Relaxed structures from a DFT study of In on Cd's site at the I2 stacking fault on (0001) in CdS (P63mc)

They can include metastable forms and reference structures, such as a clean host or a free molecule. Learned potentials proposed many of the starting structures, and made any amorphous part.

A guest at one site (Cd95InS96, charge +1), relaxed in r2SCAN:
192
Lattice="12.4917 -7.2121 0 0 14.4242 0 -2.082 -1.202 27.0713" pbc="T T T"
Cd 10.411 -3.605 -0.003
Cd 4.164 0.001 0.001
Cd 8.33 0.001 -0.002
Cd 2.083 3.606 0.001
Cd 6.247 3.607 0.002
Cd 10.412 3.606 -0.001
Cd 4.165 7.214 -0.002
Cd 8.329 7.214 -0.001
S 6.247 -3.607 2.548
S 10.41 -3.606 2.548
S 0.002 0.001 2.546
S 8.328 0.001 2.549
S 10.412 3.606 2.55
S 0 7.213 2.548
S 4.165 7.212 2.549
S 8.329 7.213 2.55
S 2.082 10.817 2.548
S 4.164 0.001 2.552
S 2.083 3.606 2.552
S 6.246 3.606 2.553
Cd 10.412 -6.01 3.373
Cd 4.165 -2.405 3.371
Cd 8.328 -2.403 3.374
Cd 2.081 1.202 3.376
Cd 6.247 1.201 3.376
Cd 10.41 1.202 3.375
Cd 0 4.809 3.372
Cd 4.164 4.809 3.376
Cd 8.33 4.809 3.372
Cd 2.083 8.413 3.374
Cd 6.246 8.414 3.375
Cd 0.002 12.022 3.373
S 10.414 -6.011 5.93
S 4.164 -2.407 5.928
S 8.326 -2.401 5.93
S 2.081 1.201 5.934
S 6.246 1.201 5.935
S 10.406 1.201 5.931
S -0.002 4.809 5.928
S 4.164 4.808 5.935
S 8.33 4.809 5.928
S 2.084 8.41 5.93
S 6.243 8.411 5.931
S 0.002 12.023 5.93
Cd 6.247 -3.609 6.746
Cd 10.407 -3.606 6.745
Cd 4.164 -0.005 6.741
Cd 2.078 3.607 6.742
Cd 6.249 3.607 6.742
Cd 10.412 3.606 6.744
Cd -0.002 7.213 6.746
Cd 8.329 7.214 6.745
Cd 2.081 10.815 6.745
Cd 0 0 6.757
Cd 8.327 -0.001 6.758
Cd 4.164 7.211 6.758
S 6.246 -3.614 9.304
S 10.403 -3.604 9.304
S 0.006 0.003 9.323
S 4.163 -0.011 9.31
S 8.319 0.003 9.324
S 2.072 3.61 9.31
S 6.254 3.61 9.31
S 10.415 3.608 9.303
S -0.007 7.215 9.304
S 4.163 7.202 9.324
S 8.333 7.215 9.303
S 2.081 10.81 9.303
Cd 10.409 -6.004 10.128
Cd 4.163 -2.424 10.12
Cd 8.321 -2.409 10.128
Cd 2.09 1.206 10.091
Cd 6.235 1.206 10.092
Cd 10.409 1.208 10.128
Cd -0.017 4.816 10.121
Cd 4.163 4.796 10.093
Cd 8.343 4.816 10.12
Cd 2.075 8.409 10.128
Cd 6.252 8.41 10.128
Cd 0.005 12.014 10.127
S 10.419 -6.009 12.685
S 4.163 -2.411 12.678
S 8.319 -2.397 12.685
S 2.125 1.226 12.707
S 6.199 1.227 12.707
S 10.397 1.203 12.685
S -0.006 4.81 12.679
S 4.162 4.754 12.708
S 8.331 4.809 12.678
S 2.084 8.402 12.686
S 6.241 8.402 12.685
S 0.006 12.027 12.685
Cd 8.326 -4.809 13.523
Cd 2.089 -1.242 13.545
Cd 6.235 -1.241 13.545
Cd 10.401 -1.199 13.532
Cd -0.03 2.429 13.545
In 4.161 2.402 13.53
Cd 8.354 2.429 13.545
Cd 2.043 6.02 13.546
Cd 6.282 6.02 13.545
Cd 10.415 6.013 13.531
Cd -0.002 9.615 13.523
Cd 4.163 9.607 13.532
S 4.163 2.404 16.022
S 8.327 -4.808 16.069
S 2.073 -1.199 16.078
S 6.253 -1.199 16.078
S 10.417 -1.206 16.074
S -0.002 2.395 16.078
S 8.328 2.395 16.078
S 2.088 6.016 16.079
S 6.238 6.015 16.078
S 10.401 6.005 16.073
S -0.001 9.616 16.068
S 4.163 9.625 16.074
Cd 6.249 -3.612 16.929
Cd 10.402 -3.607 16.928
Cd -0.016 -0.009 16.934
Cd 4.164 -0.041 16.928
Cd 8.343 -0.01 16.936
Cd 2.045 3.627 16.928
Cd 6.282 3.627 16.929
Cd 10.416 3.605 16.928
Cd -0.004 7.219 16.929
Cd 4.163 7.231 16.936
Cd 8.33 7.218 16.928
Cd 2.077 10.813 16.928
S 6.246 -3.604 19.466
S 10.411 -3.606 19.466
S -0.001 0 19.469
S 4.164 0.009 19.454
S 8.329 0 19.47
S 2.09 3.602 19.455
S 6.238 3.602 19.455
S 10.409 3.606 19.466
S 0.002 7.212 19.466
S 4.164 7.214 19.47
S 8.327 7.212 19.466
S 2.082 10.82 19.466
Cd 8.328 -4.807 20.312
Cd 2.082 -1.201 20.309
Cd 6.246 -1.201 20.309
Cd 10.413 -1.203 20.314
Cd 0.001 2.405 20.309
Cd 4.164 2.404 20.326
Cd 8.328 2.405 20.309
Cd 2.083 6.01 20.309
Cd 6.246 6.011 20.309
Cd 10.408 6.01 20.313
Cd 0.001 9.617 20.312
Cd 4.164 9.62 20.314
S 2.085 -1.2 22.849
S 6.245 -1.199 22.849
S 0.003 2.406 22.849
S 8.327 2.406 22.849
S 2.083 6.009 22.85
S 6.247 6.009 22.849
S 8.329 -4.807 22.852
S 10.411 -1.201 22.854
S 4.165 2.405 22.858
S 10.411 6.011 22.853
S 0.002 9.617 22.853
S 4.165 9.618 22.854
Cd 6.247 -3.604 23.691
Cd 10.412 -3.606 23.692
Cd 0.002 0.002 23.69
Cd 4.165 -0.001 23.697
Cd 8.328 0.002 23.689
Cd 2.081 3.608 23.697
Cd 6.249 3.608 23.697
Cd 10.411 3.606 23.69
Cd 0.002 7.213 23.691
Cd 4.165 7.212 23.689
Cd 8.328 7.213 23.691
Cd 2.083 10.821 23.692
S 6.247 -3.605 26.236
S 10.412 -3.606 26.238
S 0.002 0.001 26.236
S 4.165 0.001 26.24
S 8.329 0.001 26.235
S 2.083 3.606 26.24
S 6.247 3.607 26.241
S 10.411 3.606 26.236
S 0.002 7.213 26.236
S 4.165 7.213 26.235
S 8.328 7.213 26.236
S 2.083 10.82 26.238
Cd 4.165 -4.807 27.068
Cd -2.08 -1.201 27.066
Cd -2.081 6.011 27.068
Cd 0.001 9.617 27.069

A guest at one site (Cd95InS96, charge +1), relaxed in r2SCAN:
192
Lattice="12.4917 -7.2121 0 0 14.4242 0 -2.082 -1.202 27.0713" pbc="T T T"
S 6.245 -3.606 2.546
S 10.412 -3.607 2.549
S -0.002 -0.002 2.549
S 8.328 0.001 2.545
S 10.412 3.606 2.546
S 0 7.211 2.546
S 4.165 7.211 2.546
S 8.329 7.213 2.546
S 2.082 10.82 2.55
S 4.167 -0.002 2.551
S 2.083 3.609 2.55
S 6.245 3.605 2.55
Cd 2.082 1.202 3.346
Cd 10.408 -6.01 3.369
Cd 4.166 -2.406 3.369
Cd 8.328 -2.404 3.361
Cd 6.249 1.202 3.369
Cd 10.41 1.202 3.365
Cd -0.001 4.81 3.369
Cd 4.166 4.81 3.369
Cd 8.33 4.809 3.361
Cd 2.083 8.413 3.361
Cd 6.246 8.414 3.365
Cd 0 12.018 3.369
S 10.41 -6.012 5.934
S 4.166 -2.404 5.934
S 8.329 -2.405 5.92
S 2.082 1.202 5.92
S 6.247 1.2 5.934
S 10.41 1.202 5.924
S 0.002 4.809 5.934
S 4.163 4.809 5.934
S 8.328 4.808 5.92
S 2.082 8.414 5.92
S 6.246 8.414 5.924
S -0.001 12.021 5.934
Cd 6.253 -3.609 6.746
Cd 10.406 -3.604 6.741
Cd 0.001 0 6.711
Cd 4.163 0 6.71
Cd 8.334 -0.005 6.746
Cd 2.082 3.605 6.71
Cd 6.251 3.609 6.74
Cd 10.404 3.603 6.746
Cd 0.001 7.219 6.746
Cd 4.163 7.219 6.746
Cd 8.322 7.207 6.746
Cd 2.082 10.813 6.741
S 6.241 -3.597 9.303
S 10.407 -3.605 9.298
S 0.045 0.026 9.324
S 4.119 0.026 9.323
S 8.318 -0.001 9.303
S 2.082 3.555 9.324
S 6.249 3.608 9.298
S 10.415 3.616 9.303
S 0.006 7.203 9.302
S 4.158 7.203 9.303
S 8.338 7.212 9.303
S 2.083 10.815 9.298
Cd 8.324 -2.402 10.148
In 2.082 1.202 10.14
Cd 10.41 1.202 10.135
Cd 8.332 4.81 10.148
Cd 2.082 8.41 10.148
Cd 6.246 8.414 10.134
Cd 10.381 -5.986 10.158
Cd 4.157 -2.441 10.158
Cd 6.275 1.227 10.158
Cd -0.036 4.821 10.158
Cd 4.2 4.821 10.158
Cd 0.007 11.982 10.158
S 2.082 1.202 12.632
S 10.409 -6.021 12.692
S 4.174 -2.399 12.692
S 8.338 -2.41 12.691
S 6.247 1.191 12.691
S 10.41 1.202 12.681
S 0.009 4.814 12.692
S 4.155 4.814 12.691
S 8.318 4.802 12.69
S 2.082 8.425 12.69
S 6.246 8.414 12.681
S -0.01 12.025 12.692
Cd 8.321 -4.811 13.542
Cd 2.082 -1.244 13.538
Cd 6.264 -1.212 13.549
Cd 10.41 -1.195 13.542
Cd -0.036 2.425 13.537
Cd 4.201 2.425 13.538
Cd 8.334 2.401 13.541
Cd 2.082 6.031 13.549
Cd 6.246 6.017 13.541
Cd 10.392 6 13.549
Cd -0.006 9.612 13.542
Cd 4.17 9.612 13.541
S 8.332 -4.813 16.08
S 2.082 -1.189 16.066
S 6.251 -1.205 16.084
S 10.416 -1.204 16.08
S 0.011 2.397 16.065
S 4.153 2.397 16.065
S 8.324 2.399 16.08
S 2.082 6.016 16.084
S 6.24 6.008 16.079
S 10.405 6.007 16.084
S -0.001 9.622 16.08
S 4.166 9.622 16.079
Cd 6.252 -3.61 16.932
Cd 10.415 -3.609 16.922
Cd -0.007 -0.004 16.929
Cd 4.171 -0.004 16.929
Cd 8.334 -0.003 16.932
Cd 2.082 3.614 16.929
Cd 6.241 3.603 16.922
Cd 10.404 3.602 16.932
Cd 0 7.219 16.931
Cd 4.165 7.219 16.932
Cd 8.322 7.209 16.932
Cd 2.082 10.824 16.922
S 6.248 -3.607 19.471
S 10.414 -3.608 19.463
S 0.001 0 19.467
S 4.164 0 19.467
S 8.329 -0.001 19.472
S 2.082 3.605 19.467
S 6.243 3.604 19.463
S 10.409 3.605 19.471
S 0.001 7.213 19.471
S 4.164 7.213 19.472
S 8.327 7.211 19.472
S 2.082 10.822 19.463
Cd 8.331 -4.808 20.308
Cd 2.082 -1.202 20.31
Cd 6.247 -1.203 20.308
Cd 10.412 -1.205 20.308
Cd 0.001 2.403 20.311
Cd 4.164 2.404 20.309
Cd 8.326 2.404 20.308
Cd 2.082 6.01 20.308
Cd 6.245 6.007 20.308
Cd 10.41 6.01 20.309
Cd 0.002 9.618 20.308
Cd 4.163 9.618 20.308
S 8.329 -4.808 22.853
S 2.082 -1.201 22.855
S 6.246 -1.202 22.854
S 10.411 -1.203 22.853
S 0.001 2.403 22.855
S 4.164 2.404 22.854
S 8.327 2.405 22.853
S 2.082 6.009 22.854
S 6.247 6.009 22.854
S 10.412 6.011 22.855
S 0.001 9.617 22.853
S 4.164 9.617 22.854
Cd 6.247 -3.606 23.686
Cd 10.411 -3.606 23.687
Cd 0.001 0 23.691
Cd 4.165 0 23.687
Cd 8.329 0 23.684
Cd 2.083 3.606 23.687
Cd 6.246 3.606 23.688
Cd 10.41 3.606 23.685
Cd 0.001 7.213 23.686
Cd 4.165 7.212 23.684
Cd 8.328 7.212 23.685
Cd 2.083 10.818 23.687
S 6.247 -3.607 26.237
S 10.41 -3.607 26.238
S 0.001 0 26.242
S 4.164 0 26.238
S 8.329 0 26.235
S 2.083 3.606 26.238
S 6.246 3.606 26.239
S 10.411 3.606 26.236
S 0.001 7.213 26.237
S 4.165 7.212 26.235
S 8.329 7.212 26.236
S 2.082 10.818 26.238
Cd 4.165 -4.808 27.061
Cd 8.329 -4.809 27.064
Cd 2.084 -1.203 27.063
Cd 6.247 -1.202 27.061
Cd 0.001 2.406 27.063
Cd 4.164 2.404 27.065
Cd 8.329 2.403 27.061
Cd -2.082 6.01 27.061
Cd 2.083 6.01 27.061
Cd 6.246 6.011 27.061
Cd 10.408 6.009 27.062
Cd 0 9.617 27.064

A guest at one site (Cd95InS96, charge +1), relaxed in r2SCAN:
192
Lattice="12.4917 -7.2121 0 0 14.4242 0 -2.082 -1.202 27.0713" pbc="T T T"
Cd 6.246 -3.606 0.002
Cd 10.412 -3.607 0.001
Cd -0.001 -0.001 0.01
Cd 4.167 -0.001 0.009
Cd 8.328 0.001 0.004
Cd 2.083 3.608 0.009
Cd 6.246 3.605 0
Cd 10.412 3.606 0.003
Cd 0 7.211 0.002
Cd 4.165 7.211 0.004
Cd 8.329 7.213 0.003
Cd 2.083 10.819 0.001
S 6.245 -3.606 2.548
S 10.41 -3.607 2.547
S 8.328 0 2.549
S 6.246 3.606 2.546
S 10.411 3.606 2.548
S 0 7.211 2.548
S 4.164 7.211 2.549
S 8.329 7.212 2.548
S 2.082 10.818 2.547
S 0 -0.001 2.553
S 4.164 0 2.552
S 2.083 3.605 2.552
Cd 10.41 -6.01 3.384
Cd 4.164 -2.406 3.381
Cd 8.328 -2.405 3.379
Cd 2.082 1.201 3.386
Cd 6.247 1.203 3.382
Cd 10.411 1.202 3.38
Cd -0.001 4.807 3.381
Cd 4.166 4.807 3.382
Cd 8.329 4.808 3.379
Cd 2.082 8.414 3.379
Cd 6.247 8.414 3.38
Cd 0.001 12.019 3.384
S 10.408 -6.012 5.935
S 4.161 -2.406 5.931
S 8.326 -2.408 5.93
S 2.08 1.2 5.936
S 6.243 1.202 5.932
S 10.41 1.201 5.931
S -0.002 4.805 5.931
S 4.163 4.805 5.932
S 8.327 4.807 5.93
S 2.079 8.413 5.93
S 6.245 8.413 5.931
S -0.002 12.018 5.935
Cd 6.243 -3.607 6.757
Cd 10.408 -3.607 6.758
Cd -0.002 -0.002 6.759
Cd 4.163 -0.003 6.758
Cd 8.326 -0.002 6.75
Cd 2.08 3.606 6.758
Cd 6.247 3.606 6.759
Cd 10.407 3.604 6.758
Cd -0.002 7.209 6.757
Cd 4.162 7.211 6.75
Cd 8.325 7.209 6.757
Cd 2.081 10.816 6.758
S 6.24 -3.605 9.314
S 10.409 -3.606 9.315
S -0.001 -0.001 9.318
S 4.164 -0.003 9.315
S 8.327 -0.001 9.305
S 2.081 3.607 9.315
S 6.249 3.608 9.315
S 10.407 3.604 9.315
S -0.001 7.205 9.314
S 4.163 7.211 9.305
S 8.325 7.21 9.315
S 2.082 10.816 9.315
Cd 10.405 -6.01 10.124
Cd 4.161 -2.405 10.14
Cd 8.324 -2.403 10.126
Cd 2.084 1.202 10.123
Cd 6.248 1.202 10.126
Cd 10.408 1.197 10.125
Cd -0.001 4.805 10.14
Cd 4.166 4.81 10.126
Cd 8.329 4.808 10.14
Cd 2.081 8.409 10.126
Cd 6.241 8.414 10.125
Cd -0.002 12.015 10.123
S 10.402 -6.005 12.693
S 4.157 -2.4 12.707
S 8.322 -2.399 12.685
S 2.091 1.207 12.693
S 6.254 1.205 12.685
S 10.409 1.195 12.685
S 0 4.799 12.707
S 4.17 4.813 12.686
S 8.336 4.813 12.707
S 2.083 8.407 12.685
S 6.24 8.417 12.685
S 0.001 12.011 12.693
Cd 8.312 -4.798 13.505
Cd 2.073 -1.197 13.481
Cd 6.247 -1.194 13.515
Cd 10.404 -1.205 13.515
Cd 0.001 2.393 13.48
Cd 4.181 2.414 13.504
Cd 8.335 2.4 13.515
Cd 2.089 6.007 13.515
Cd 6.246 6.018 13.515
Cd 10.42 6.016 13.481
Cd 0.001 9.597 13.505
Cd 4.158 9.612 13.515
S 8.324 -4.803 16.063
S 2.039 -1.175 16.096
S 6.236 -1.198 16.072
S 10.415 -1.212 16.072
S 0.002 2.353 16.096
S 4.172 2.409 16.062
S 8.338 2.414 16.072
S 2.08 6 16.072
S 6.259 6.014 16.072
S 10.457 6.037 16.096
S 0.002 9.611 16.062
S 4.158 9.626 16.072
Cd 6.241 -3.601 16.919
Cd 10.373 -3.594 16.933
In 0.002 0.001 16.92
Cd 4.195 0.03 16.933
Cd 8.33 0.001 16.91
Cd 2.123 3.618 16.933
Cd 6.255 3.611 16.92
Cd 10.422 3.568 16.933
Cd 0.002 7.206 16.919
Cd 4.166 7.213 16.91
Cd 8.301 7.242 16.933
Cd 2.074 10.78 16.933
S 0.002 0.001 19.411
S 6.244 -3.603 19.461
S 10.405 -3.607 19.466
S 4.167 0.008 19.466
S 8.33 0.001 19.455
S 2.091 3.605 19.466
S 6.251 3.609 19.461
S 10.417 3.602 19.466
S 0.002 7.21 19.461
S 4.166 7.213 19.455
S 8.328 7.22 19.466
S 2.078 10.815 19.466
Cd 8.318 -4.8 20.323
Cd 2.119 -1.221 20.311
Cd 6.256 -1.202 20.31
Cd 10.409 -1.194 20.311
Cd 0.002 2.446 20.312
Cd 4.178 2.412 20.323
Cd 8.325 2.399 20.31
Cd 2.087 6.018 20.31
Cd 6.24 6.01 20.31
Cd 10.375 5.99 20.312
Cd 0.002 9.603 20.323
Cd 4.17 9.611 20.31
S 2.075 -1.197 22.838
S 6.246 -1.201 22.848
S 10.411 -1.203 22.848
S 0.001 2.395 22.838
S 8.33 2.405 22.848
S 2.083 6.009 22.848
S 6.248 6.011 22.848
S 10.419 6.015 22.838
S 4.164 9.617 22.848
S 8.328 -4.807 22.856
S 4.166 2.405 22.856
S 0.001 9.616 22.856
Cd 6.244 -3.604 23.697
Cd 10.412 -3.605 23.693
Cd 0.001 0 23.71
Cd 4.165 -0.001 23.693
Cd 8.329 0 23.695
Cd 2.082 3.607 23.693
Cd 6.25 3.608 23.697
Cd 10.41 3.607 23.693
Cd 0.002 7.209 23.697
Cd 4.165 7.213 23.694
Cd 8.329 7.211 23.693
Cd 2.084 10.82 23.693
S 6.247 -3.606 26.237
S 10.413 -3.607 26.233
S 0.001 0 26.242
S 4.163 -0.002 26.233
S 8.328 0 26.235
S 2.08 3.605 26.233
S 6.247 3.606 26.237
S 10.41 3.609 26.233
S 0.001 7.212 26.237
S 4.165 7.212 26.235
S 8.331 7.21 26.233
S 2.083 10.821 26.233

A guest at one site (Cd95InS96, charge +1), relaxed in r2SCAN:
192
Lattice="12.4917 -7.2121 0 0 14.4242 0 -2.082 -1.202 27.0713" pbc="T T T"
Cd 10.399 -3.599 0.017
Cd 4.199 -0.02 0.005
Cd 8.336 -0.001 0.005
Cd 12.489 0.007 0.005
Cd 2.082 3.647 0.005
Cd 6.258 3.613 0.017
Cd 10.406 3.6 0.005
Cd 4.168 7.22 0.005
Cd 8.32 7.211 0.005
Cd 12.457 7.192 0.005
Cd 2.082 10.805 0.017
Cd 6.251 10.812 0.005
S 6.245 -3.605 2.543
S 0.009 0.005 2.532
S 4.156 0.005 2.532
S 8.327 0.001 2.543
S 2.082 3.597 2.532
S 10.411 3.607 2.543
S 0.001 7.211 2.543
S 4.164 7.211 2.542
S 8.329 7.213 2.543
S 10.41 -3.606 2.55
S 6.247 3.606 2.55
S 2.082 10.818 2.55
Cd 10.411 -6.011 3.387
Cd 4.165 -2.403 3.387
Cd 8.326 -2.402 3.391
Cd 2.082 1.202 3.404
Cd 6.246 1.201 3.387
Cd 10.41 1.202 3.389
Cd 0.002 4.809 3.388
Cd 4.163 4.809 3.387
Cd 8.331 4.81 3.391
Cd 2.082 8.411 3.391
Cd 6.246 8.414 3.389
Cd -0.001 12.021 3.387
S 10.413 -6.011 5.927
S 4.165 -2.401 5.927
S 8.328 -2.404 5.931
S 2.083 1.202 5.936
S 6.244 1.201 5.927
S 10.41 1.202 5.93
S 0.003 4.807 5.927
S 4.162 4.807 5.927
S 8.329 4.808 5.931
S 2.083 8.414 5.931
S 6.246 8.414 5.93
S 0 12.023 5.927
Cd 6.246 -3.606 6.768
Cd 10.411 -3.607 6.767
Cd -0.001 -0.001 6.776
Cd 4.167 -0.001 6.775
Cd 8.328 0.001 6.769
Cd 2.083 3.608 6.775
Cd 6.246 3.606 6.766
Cd 10.411 3.606 6.769
Cd 0 7.212 6.768
Cd 4.165 7.212 6.769
Cd 8.329 7.213 6.769
Cd 2.082 10.819 6.767
S 6.246 -3.606 9.314
S 10.411 -3.606 9.313
S 0.001 0 9.319
S 4.165 0.001 9.319
S 8.328 0.001 9.315
S 2.083 3.606 9.319
S 6.247 3.606 9.312
S 10.412 3.606 9.315
S 0.001 7.211 9.314
S 4.165 7.212 9.315
S 8.329 7.213 9.315
S 2.082 10.819 9.313
Cd 10.41 -6.009 10.148
Cd 4.164 -2.405 10.146
Cd 8.328 -2.404 10.144
Cd 6.248 1.204 10.147
Cd 10.411 1.202 10.145
Cd -0.001 4.808 10.146
Cd 4.166 4.808 10.147
Cd 8.329 4.808 10.143
Cd 2.082 8.414 10.144
Cd 6.247 8.415 10.145
Cd 0.001 12.019 10.148
Cd 2.083 1.202 10.15
S 10.411 -6.01 12.7
S 4.164 -2.404 12.698
S 8.328 -2.405 12.696
S 2.082 1.202 12.702
S 6.247 1.204 12.698
S 10.412 1.202 12.697
S 0 4.808 12.698
S 4.166 4.808 12.699
S 8.328 4.808 12.696
S 2.081 8.414 12.696
S 6.247 8.416 12.697
S 0.001 12.02 12.7
Cd 8.328 -4.808 13.527
Cd 2.084 -1.203 13.527
Cd 6.246 -1.201 13.524
Cd 10.409 -1.202 13.524
Cd 0 2.406 13.527
Cd 4.165 2.404 13.528
Cd 8.33 2.404 13.524
Cd 2.083 6.01 13.524
Cd 6.248 6.012 13.524
Cd 10.409 6.009 13.525
Cd 0.001 9.616 13.527
Cd 4.163 9.615 13.524
S 8.329 -4.809 16.085
S 2.084 -1.203 16.086
S 6.246 -1.2 16.081
S 10.409 -1.203 16.081
S 0 2.407 16.086
S 4.163 2.403 16.086
S 8.33 2.404 16.081
S 2.083 6.009 16.081
S 6.247 6.012 16.081
S 10.408 6.009 16.085
S 0 9.617 16.085
S 4.163 9.616 16.081
Cd 6.244 -3.605 16.9
Cd 10.409 -3.604 16.909
Cd 0 0 16.888
Cd 4.166 0 16.909
Cd 8.328 0 16.905
Cd 2.083 3.608 16.909
Cd 6.248 3.607 16.901
Cd 10.409 3.605 16.909
Cd 0 7.21 16.9
Cd 4.164 7.212 16.905
Cd 8.326 7.212 16.908
Cd 2.083 10.816 16.909
S 6.245 -3.606 19.459
S 10.412 -3.605 19.473
S 0 0 19.462
S 4.164 -0.002 19.473
S 8.328 0 19.464
S 2.081 3.607 19.473
S 6.247 3.607 19.459
S 10.409 3.607 19.473
S 0 7.211 19.459
S 4.164 7.212 19.464
S 8.328 7.21 19.473
S 2.084 10.819 19.473
Cd 8.322 -4.805 20.277
Cd 2.082 -1.202 20.252
Cd 6.252 -1.206 20.286
Cd 10.411 -1.195 20.285
Cd 0 2.403 20.25
Cd 4.17 2.407 20.277
Cd 8.322 2.401 20.286
Cd 2.082 6.017 20.286
Cd 6.24 6.006 20.285
Cd 10.411 6.011 20.252
Cd 0 9.61 20.277
Cd 4.171 9.613 20.285
S 8.323 -4.805 22.834
S 6.235 -1.201 22.842
S 10.415 -1.212 22.841
S 4.169 2.407 22.834
S 8.334 2.414 22.842
S 2.077 6 22.842
S 6.258 6.011 22.841
S 0 9.611 22.834
S 4.158 9.626 22.841
S 2.038 -1.177 22.865
S 0 2.353 22.864
S 10.454 6.036 22.865
Cd 6.241 -3.603 23.688
Cd 10.372 -3.595 23.698
In 0 0 23.681
Cd 4.193 0.027 23.698
Cd 8.328 0 23.674
Cd 2.12 3.617 23.698
Cd 6.251 3.609 23.688
Cd 10.419 3.567 23.699
Cd 0 7.207 23.688
Cd 4.164 7.212 23.674
Cd 8.298 7.24 23.699
Cd 2.073 10.779 23.699
S 6.243 -3.604 26.229
S 10.404 -3.608 26.231
S 0 0 26.173
S 4.166 0.007 26.231
S 8.328 0 26.219
S 2.089 3.604 26.231
S 6.249 3.608 26.229
S 10.415 3.602 26.231
S 0 7.209 26.229
S 4.164 7.212 26.219
S 8.327 7.219 26.231
S 2.078 10.814 26.231
